Relaxed point defects in Ca3TeSe2 (P63/mmc)

Each is one defect in a periodic cell, named by the atoms that it adds and removes. Nearby atoms may have rearranged, and its site needn't be the most stable one. Unless it was free, the lattice is the bulk crystal's, which may come from another functional.

One Te vacancy (Ca96Se64Te31, charge +2), relaxed in r2SCAN+rVV10:
191
Lattice="17.0617 0 0 8.5308 14.7758 0 0 0 21.1819" pbc="T T T"
Se 17.062 4.971 1.645
Se 12.837 12.289 1.645
Se 21.287 12.289 1.645
Se 2.102 1.212 1.728
Se 6.389 1.224 1.689
Se 10.673 1.224 1.689
Se 14.96 1.212 1.729
Se 4.255 4.919 1.69
Se 8.531 4.924 1.684
Se 12.807 4.919 1.69
Se 6.398 8.63 1.689
Se 10.665 8.63 1.689
Se 14.932 8.619 1.682
Se 19.193 8.619 1.682
Se 8.531 12.349 1.729
Se 17.062 12.31 1.682
Ca 17.062 2.623 3.211
Ca 10.804 13.463 3.211
Ca 23.32 13.463 3.211
Ca 4.274 2.467 3.342
Ca 8.531 2.466 3.344
Ca 12.788 2.467 3.342
Ca 6.402 6.154 3.344
Ca 10.66 6.154 3.343
Ca 14.925 6.169 3.342
Ca 19.199 6.169 3.342
Ca 8.532 9.84 3.342
Ca 12.806 9.84 3.342
Ca 17.062 9.85 3.345
Ca 21.318 9.84 3.342
Ca 14.943 13.541 3.342
Ca 19.181 13.541 3.342
Te 8.53 0.002 5.295
Te 14.987 3.613 5.295
Te 19.136 3.613 5.295
Te 6.387 3.687 5.295
Te 10.674 3.687 5.295
Te 4.268 7.385 5.295
Te 8.531 7.399 5.295
Te 12.794 7.385 5.295
Te 17.061 7.376 5.295
Te 14.919 11.086 5.295
Te 19.204 11.086 5.295
Te 10.624 11.171 5.295
Te 23.501 11.17 5.295
Te 12.698 14.765 5.295
Te 21.425 14.765 5.295
Ca 4.274 2.467 7.249
Ca 8.531 2.466 7.247
Ca 12.788 2.467 7.249
Ca 6.402 6.154 7.247
Ca 10.66 6.154 7.248
Ca 14.925 6.169 7.249
Ca 19.199 6.169 7.249
Ca 8.532 9.84 7.249
Ca 12.806 9.84 7.249
Ca 17.062 9.85 7.246
Ca 21.318 9.84 7.249
Ca 14.943 13.541 7.249
Ca 19.181 13.541 7.249
Ca 17.062 2.623 7.38
Ca 10.805 13.462 7.38
Ca 23.32 13.463 7.38
Se 2.102 1.212 8.863
Se 6.389 1.224 8.902
Se 10.673 1.224 8.902
Se 14.96 1.212 8.862
Se 4.256 4.919 8.901
Se 8.531 4.924 8.907
Se 12.807 4.919 8.901
Se 17.062 4.971 8.946
Se 6.398 8.63 8.901
Se 10.665 8.63 8.901
Se 14.932 8.619 8.909
Se 19.193 8.619 8.909
Se 8.532 12.349 8.862
Se 12.837 12.289 8.946
Se 17.062 12.31 8.909
Se 21.287 12.289 8.946
Ca 0 -0.001 10.609
Ca 4.281 0.004 10.617
Ca 12.781 0.004 10.617
Ca 2.145 3.704 10.617
Ca 6.401 3.694 10.595
Ca 10.661 3.695 10.595
Ca 14.917 3.704 10.617
Ca 4.265 7.388 10.597
Ca 8.531 7.384 10.595
Ca 12.798 7.387 10.597
Ca 17.062 7.411 10.618
Ca 6.395 11.065 10.617
Ca 10.668 11.065 10.617
Ca 14.95 11.069 10.618
Ca 19.174 11.069 10.618
Ca 17.062 14.774 10.597
Se 4.261 2.459 12.262
Se 8.531 2.461 12.263
Se 12.801 2.459 12.262
Se 17.062 2.461 12.257
Se 6.398 6.156 12.263
Se 10.665 6.156 12.263
Se 14.927 6.156 12.271
Se 19.197 6.157 12.271
Se 12.796 9.847 12.271
Se 17.062 9.85 12.288
Se 21.328 9.848 12.271
Se 8.531 9.855 12.262
Se 10.663 13.544 12.257
Se 14.931 13.545 12.271
Se 19.193 13.545 12.271
Se 23.461 13.544 12.257
Ca 2.132 1.23 13.947
Ca 6.4 1.232 13.944
Ca 10.662 1.232 13.944
Ca 14.929 1.23 13.947
Ca 4.268 4.925 13.944
Ca 8.531 4.924 13.939
Ca 12.794 4.925 13.945
Ca 17.061 4.924 13.945
Ca 6.399 8.616 13.944
Ca 10.663 8.616 13.945
Ca 8.531 12.313 13.947
Ca 12.796 12.312 13.945
Ca 21.327 12.312 13.945
Ca 14.924 8.615 13.951
Ca 19.199 8.616 13.951
Ca 17.062 12.318 13.951
Te 0 -0.001 15.886
Te 4.265 -0.001 15.886
Te 8.531 0.004 15.887
Te 12.797 -0.001 15.886
Te 2.132 3.693 15.887
Te 6.4 3.695 15.886
Te 10.663 3.694 15.886
Te 14.93 3.692 15.886
Te 4.271 7.385 15.886
Te 8.531 7.386 15.886
Te 12.792 7.385 15.886
Te 17.062 7.385 15.887
Te 6.399 11.082 15.887
Te 10.664 11.082 15.886
Te 14.927 11.083 15.886
Te 19.197 11.083 15.887
Ca 2.132 1.23 17.826
Ca 6.4 1.232 17.829
Ca 10.662 1.232 17.828
Ca 14.929 1.23 17.826
Ca 4.268 4.925 17.829
Ca 8.531 4.924 17.834
Ca 12.794 4.925 17.828
Ca 17.061 4.924 17.828
Ca 6.399 8.616 17.829
Ca 10.663 8.616 17.828
Ca 14.924 8.615 17.822
Ca 19.199 8.615 17.822
Ca 8.531 12.313 17.826
Ca 12.796 12.312 17.828
Ca 17.062 12.318 17.822
Ca 21.327 12.312 17.828
Se 4.261 2.459 19.511
Se 8.531 2.461 19.51
Se 12.801 2.459 19.511
Se 17.062 2.46 19.516
Se 6.398 6.156 19.51
Se 10.665 6.156 19.509
Se 14.927 6.156 19.502
Se 19.197 6.157 19.502
Se 12.796 9.847 19.502
Se 17.062 9.849 19.485
Se 21.328 9.848 19.502
Se 8.531 9.855 19.511
Se 10.663 13.544 19.516
Se 14.931 13.545 19.502
Se 19.193 13.545 19.502
Se 23.461 13.544 19.516
Ca 0 -0.001 21.164
Ca 4.281 0.004 21.156
Ca 12.781 0.004 21.155
Ca 2.145 3.704 21.156
Ca 6.401 3.695 21.178
Ca 10.661 3.695 21.178
Ca 14.917 3.704 21.155
Ca 4.265 7.388 21.175
Ca 8.531 7.384 21.178
Ca 12.798 7.387 21.175
Ca 17.062 7.411 21.155
Ca 6.395 11.065 21.155
Ca 10.668 11.065 21.155
Ca 14.95 11.069 21.154
Ca 19.174 11.069 21.154
Ca 17.062 14.774 21.175

Te in place of one Ca atom (Ca95Se64Te33, charge +2), relaxed in r2SCAN+rVV10:
192
Lattice="17.0617 0 0 8.5308 14.7758 0 0 0 21.1819" pbc="T T T"
Se 6.413 1.22 1.646
Se 10.653 1.22 1.646
Se 14.934 8.636 1.646
Se 19.192 8.636 1.646
Se 12.815 12.308 1.646
Se 17.063 12.313 1.65
Se 21.313 12.308 1.646
Se 2.096 1.257 1.729
Se 14.971 1.255 1.733
Se 4.266 4.924 1.667
Se 8.533 4.92 1.669
Se 12.8 4.924 1.668
Se 17.065 4.88 1.727
Se 6.395 8.622 1.67
Se 10.67 8.622 1.67
Se 8.533 12.316 1.668
Ca 4.334 2.441 3.272
Ca 12.731 2.44 3.273
Ca 8.532 2.462 3.326
Ca 6.405 6.16 3.323
Ca 10.66 6.16 3.323
Ca 14.919 6.224 3.271
Ca 19.209 6.225 3.271
Ca 8.533 9.844 3.323
Ca 12.799 9.851 3.324
Ca 17.063 9.869 3.32
Ca 21.328 9.851 3.325
Ca 10.719 13.501 3.271
Ca 14.947 13.536 3.32
Ca 19.181 13.535 3.321
Ca 23.409 13.497 3.273
Te 17.06 2.459 3.615
Te 17.063 0.022 5.189
Te 14.95 3.682 5.188
Te 19.174 3.681 5.187
Te 4.256 0.006 5.257
Te 8.533 0.007 5.276
Te 12.809 0.006 5.258
Te 6.365 3.693 5.281
Te 10.699 3.693 5.281
Te 4.249 7.357 5.28
Te 8.532 7.387 5.28
Te 12.815 7.359 5.28
Te 17.062 7.375 5.257
Te 6.416 11.11 5.281
Te 10.649 11.111 5.28
Te 14.923 11.078 5.275
Te 19.202 11.077 5.276
Ca 8.532 2.463 7.234
Ca 6.403 6.158 7.234
Ca 10.662 6.158 7.234
Ca 8.533 9.847 7.234
Ca 21.328 9.849 7.234
Ca 12.798 9.851 7.234
Ca 17.063 9.863 7.227
Ca 14.942 13.538 7.227
Ca 19.185 13.538 7.228
Ca 4.314 2.404 7.26
Ca 12.75 2.404 7.261
Ca 14.958 6.227 7.26
Ca 19.168 6.226 7.26
Ca 10.741 13.533 7.26
Ca 23.387 13.531 7.261
Ca 17.063 2.462 7.352
Se 4.235 4.907 8.848
Se 12.829 4.907 8.848
Se 8.533 12.349 8.847
Se 2.136 1.23 8.879
Se 6.406 1.221 8.9
Se 10.659 1.221 8.9
Se 14.929 1.23 8.878
Se 8.532 4.922 8.888
Se 17.063 4.926 8.879
Se 6.397 8.62 8.888
Se 10.668 8.621 8.888
Se 14.936 8.63 8.9
Se 19.19 8.629 8.9
Se 12.81 12.313 8.9
Se 17.063 12.313 8.895
Se 21.317 12.312 8.9
Ca 2.143 3.699 10.595
Ca 6.401 3.695 10.58
Ca 10.663 3.695 10.581
Ca 14.921 3.699 10.595
Ca 4.268 7.389 10.58
Ca 8.532 7.388 10.579
Ca 12.796 7.389 10.581
Ca 17.063 7.4 10.602
Ca 6.4 11.079 10.581
Ca 10.665 11.08 10.581
Ca 14.936 11.085 10.594
Ca 19.19 11.085 10.594
Ca 8.532 14.765 10.595
Ca 12.809 14.769 10.603
Ca 17.063 14.769 10.594
Ca 21.317 14.769 10.603
Se 4.267 2.464 12.248
Se 8.532 2.464 12.25
Se 12.798 2.464 12.248
Se 17.063 2.462 12.243
Se 6.394 6.154 12.241
Se 10.67 6.154 12.241
Se 14.929 6.155 12.247
Se 19.197 6.155 12.248
Se 8.533 9.856 12.241
Se 21.33 9.85 12.25
Se 10.663 13.544 12.248
Se 23.463 13.544 12.248
Se 12.797 9.85 12.25
Se 17.063 9.852 12.261
Se 14.932 13.544 12.261
Se 19.195 13.544 12.261
Ca 2.134 1.231 13.931
Ca 6.4 1.234 13.932
Ca 10.664 1.233 13.932
Ca 14.931 1.231 13.931
Ca 4.267 4.926 13.931
Ca 8.532 4.924 13.923
Ca 12.797 4.925 13.931
Ca 17.063 4.925 13.931
Ca 6.399 8.619 13.923
Ca 10.665 8.619 13.923
Ca 14.928 8.618 13.932
Ca 19.198 8.619 13.932
Ca 8.532 12.312 13.931
Ca 12.796 12.311 13.932
Ca 17.063 12.313 13.937
Ca 21.33 12.311 13.932
Te 0.002 0 15.875
Te 4.265 0.002 15.873
Te 8.533 0.005 15.873
Te 12.802 0.002 15.873
Te 2.134 3.694 15.874
Te 6.398 3.698 15.872
Te 10.667 3.697 15.872
Te 14.931 3.694 15.873
Te 4.269 7.385 15.872
Te 8.532 7.388 15.858
Te 12.797 7.384 15.872
Te 17.064 7.385 15.873
Te 6.404 11.082 15.872
Te 10.662 11.082 15.872
Te 14.927 11.079 15.874
Te 19.2 11.081 15.873
Ca 2.132 1.233 17.817
Ca 6.398 1.236 17.81
Ca 10.667 1.235 17.81
Ca 14.933 1.233 17.817
Ca 4.264 4.924 17.819
Ca 8.532 4.927 17.81
Ca 12.8 4.923 17.819
Ca 17.063 4.922 17.817
Ca 6.402 8.618 17.81
Ca 10.663 8.618 17.81
Ca 14.927 8.615 17.811
Ca 19.198 8.616 17.81
Ca 8.532 12.316 17.819
Ca 12.793 12.313 17.811
Ca 17.063 12.313 17.803
Ca 21.333 12.313 17.81
Se 4.259 2.458 19.504
Se 8.533 2.464 19.482
Se 12.807 2.457 19.504
Se 17.063 2.463 19.504
Se 6.401 6.157 19.486
Se 10.664 6.157 19.486
Se 14.939 6.152 19.504
Se 19.187 6.153 19.503
Se 8.533 9.849 19.486
Se 12.797 9.85 19.482
Se 17.063 9.851 19.475
Se 21.33 9.851 19.482
Se 14.931 13.545 19.475
Se 19.196 13.545 19.475
Se 10.665 13.554 19.504
Se 23.462 13.555 19.504
Ca 6.406 3.699 21.149
Ca 10.659 3.699 21.15
Ca 4.274 7.391 21.149
Ca 12.79 7.391 21.149
Ca 17.063 7.414 21.137
Ca 6.401 11.074 21.149
Ca 10.664 11.074 21.149
Ca 14.936 11.085 21.138
Ca 19.19 11.085 21.138
Ca 12.821 14.763 21.137
Ca 17.063 14.769 21.138
Ca 21.305 14.762 21.136
Ca 0.002 0.003 21.166
Ca 2.132 3.693 21.165
Ca 14.933 3.693 21.166
Ca 8.532 7.388 21.161
